Relaxed structures from a DFT study of an O vacancy near the interface of amorphous HfO2 on amorphous In2O3

They can include metastable forms and reference structures, such as a clean host or a free molecule. Learned potentials proposed many of the starting structures, and made any amorphous part.

A reaction's end (Hf40In52O157), relaxed in HSE06:
249
Lattice="11 0 0 0 11 0 0 0 26.2338" pbc="T T T"
O 10.884 9.518 0.04
Hf 5.477 5.593 0.324
O 9.507 7.218 0.33
Hf 7.707 8.175 0.257
O 5.801 9.519 0.267
O 10.986 4.548 0.371
In 9.829 0.254 0.647
O 1.053 0.873 0.571
O 3.797 6.551 0.578
O 7.733 0.862 0.736
In 1.733 5.722 0.715
O 2.705 3.711 0.998
O 2.774 9.735 1.123
In 5.724 0.407 1.39
In 0.746 2.918 1.413
In 4.303 8.377 1.479
O 3.777 1.331 1.601
O 6.423 7.253 1.647
O 8.647 9.375 1.71
O 9.889 1.984 1.917
In 7.944 2.922 2.033
In 10.699 8.378 1.955
O 5.558 4.705 2.094
O 1.471 7.29 2.16
In 2.117 0.194 2.47
O 6.11 2.099 2.607
In 4.192 3.163 2.664
O 0.967 4.763 2.839
O 8.283 4.807 2.933
O 0.233 10.184 3.095
O 5.647 10.271 3.211
O 1.334 1.985 3.293
In 6.572 5.99 3.424
In 7.475 9.283 3.379
O 4.212 7.693 3.466
In 10.152 5.372 3.613
O 10.027 7.466 3.771
In 2.387 6.563 3.851
In 10.264 1.522 3.957
O 8.24 2.129 4.099
O 3.466 4.643 4.132
In 6.307 1.056 4.543
O 7.196 7.636 4.489
O 2.671 10.619 4.514
O 4.29 2.169 4.59
In 1.596 3.668 4.614
O 10.454 3.497 4.801
O 7.912 10.565 4.914
In 4.258 9.172 4.977
In 0.811 9.653 5.076
O 6.396 5.105 5.387
O 2.267 8.118 5.387
O 1.26 5.646 5.536
In 8.26 3.638 5.559
O 10.678 0.494 5.683
O 9.201 5.507 5.665
In 8.964 7.532 5.664
In 4.771 3.834 5.786
In 3.185 0.982 6.09
O 5.088 10.928 6.067
O 6.638 2.488 6.19
O 1.775 2.589 6.397
O 10.36 8.918 6.463
In 8.974 10.558 6.655
O 4.716 8.141 6.773
In 10.769 4.891 6.935
In 2.582 6.764 7.022
In 6 6.434 7.125
O 4.163 5.339 7.166
O 7.628 7.875 7.238
O 4.191 2.453 7.414
O 9.642 3.078 7.413
In 0.318 1.556 7.509
O 1.861 10.927 7.561
In 5.946 1.362 7.773
O 7.396 10.807 8.015
O 1.555 4.998 8.098
In 5.83 9.312 8.222
O 10.08 6.382 8.264
O 10.109 0.068 8.4
O 7.329 5.06 8.548
In 2.926 3.594 8.556
O 1.641 7.678 8.595
In 0.336 9.262 8.58
O 4.624 0.004 8.916
In 8.286 7.042 9.083
O 5.963 7.425 9.158
O 1.487 2.137 9.343
In 8.703 3.414 9.308
O 6.61 2.321 9.534
In 2.621 0.321 9.571
In 0.65 6.008 9.661
O 9.547 8.812 9.709
O 10.438 4.291 10.008
In 8.576 10.723 10.018
O 4.081 4.187 10.113
In 6.068 4.44 10.105
O 1.369 9.923 10.41
O 6.556 9.857 10.398
O 9.322 1.7 10.62
In 5.559 0.725 10.768
In 0.336 2.785 11.077
O 7.952 7.176 11.178
In 5.746 7.889 11.219
O 3.595 1.08 11.304
O 7.846 4.15 11.252
O 3.611 7.352 11.308
O 0.449 7.088 11.395
O 1.717 4.628 11.473
O 5.775 5.777 11.748
In 9.652 8.224 11.799
In 1.998 8.519 11.802
In 3.69 5.322 11.909
O 8.839 10.166 12.171
O 6.703 1.076 12.38
In 8.248 2.465 12.366
O 0.932 1.496 12.712
In 7.731 5.704 12.71
In 0.274 5.396 12.814
O 10.254 3.608 12.86
In 3.039 2.159 13.017
O 4.441 3.634 13.107
O 5.807 8.692 13.171
O 0.175 8.995 13.22
O 9.564 6.668 13.349
In 10.405 10.921 13.302
O 3.033 8.997 13.546
In 7.004 10.414 13.692
O 9.258 1.549 13.989
O 7.229 3.461 14.069
O 1.677 3.79 14.193
O 4.082 6.008 14.181
O 0.937 6.323 14.547
O 3.603 0.93 14.584
Hf 0.162 2.58 14.583
O 6.864 5.956 14.565
Hf 5.436 4.298 14.749
Hf 4.495 8.037 14.67
In 2.165 10.347 14.8
Hf 10.515 7.777 14.967
O 8.92 9.032 15.01
O 0.465 0.482 15.096
Hf 2.493 5.424 15.489
Hf 8.039 2.327 15.592
O 9.711 3.636 15.644
O 1.072 8.766 15.768
O 3.664 3.809 15.94
O 6.033 8.255 15.913
O 5.978 2.48 16.146
O 3.788 9.72 16.081
Hf 4.829 0.615 16.202
O 9.374 6.479 16.272
O 3.277 7.159 16.267
Hf 7.226 6.832 16.401
O 9.132 0.922 16.534
O 0.93 2.404 16.572
Hf 8.294 10.073 16.611
O 5.774 5.319 16.653
Hf 9.433 4.735 17.312
O 1.756 5.033 17.337
O 10.206 9.791 17.347
O 6.306 10.678 17.252
Hf 2.315 8.541 17.359
Hf 0.1 0.711 17.456
O 8.041 3.264 17.463
O 3.661 1.183 17.619
Hf 2.568 3.106 17.64
O 7.97 8.377 17.753
O 1.655 10.441 17.862
Hf 6.256 4.01 18.009
O 7.68 5.64 18.233
O 0.713 7.476 18.157
O 4.429 3.416 18.55
O 10.645 4.446 18.796
O 8.318 10.523 18.86
O 1.507 1.661 18.965
Hf 10.08 8.569 18.955
O 10.094 1.546 19.06
Hf 6.514 9.728 19.057
O 3.237 9.03 19.203
Hf 2.924 0.142 19.403
Hf 1.242 5.816 19.369
O 5.87 7.872 19.414
O 2.15 3.885 19.618
O 3.17 6.265 19.588
O 4.992 10.841 19.816
O 9.052 7.184 19.96
Hf 0.255 2.919 20.143
O 6.14 4.499 20.063
Hf 7.154 6.426 20.237
O 10.479 9.925 20.334
Hf 8.916 0.615 20.448
Hf 4.108 3.663 20.521
Hf 4.033 7.661 20.549
O 7.207 1.823 20.637
O 0.467 7.481 20.617
O 3.656 1.705 20.819
O 7.113 10.221 21.075
O 0.316 4.93 21.165
O 1.947 10.718 21.22
O 8.43 5.136 21.324
O 9.609 2.476 21.351
Hf 5.635 0.777 21.542
O 5.487 6.657 21.54
Hf 0.858 9.094 21.809
Hf 7.443 3.504 21.872
Hf 9.898 6.536 21.875
O 1.115 2.47 21.987
O 3.216 4.713 21.966
O 7.805 7.582 22.042
O 5.379 2.866 22.144
O 2.771 8.046 22.073
O 9.281 0.125 22.398
O 10.009 8.518 22.683
O 4.266 10.918 22.722
Hf 2.505 1.079 22.814
Hf 8.019 9.559 22.895
Hf 1.336 4.454 23.003
O 6.458 4.791 23.225
O 0.669 6.467 23.176
Hf 10.245 1.763 23.284
Hf 6.485 6.812 23.424
O 6.774 0.318 23.53
O 8.228 2.767 23.522
Hf 4.431 4.411 23.631
O 6.141 8.837 23.652
O 0.835 0.563 23.781
O 3.013 2.825 23.82
O 9.241 6.263 23.946
O 1.144 9.007 23.886
O 10.772 3.639 23.97
O 4.574 6.443 24.045
Hf 2.602 7.3 24.071
O 2.519 5.223 24.461
Hf 5.021 10.312 24.559
Hf 10.451 7.874 24.743
O 8.554 9.009 24.818
O 3.15 0.466 24.866
O 3.495 8.945 24.928
O 9.392 1.111 25.026
Hf 7.456 1.748 25.114
In 9.42 4.677 25.292
O 4.962 3.936 25.537
O 6.885 6.583 25.456
O 5.49 1.161 25.583
O 1.23 7.285 25.635
Hf 1.782 10.145 25.573
In 3.557 2.277 25.888
O 7.894 3.545 26.172
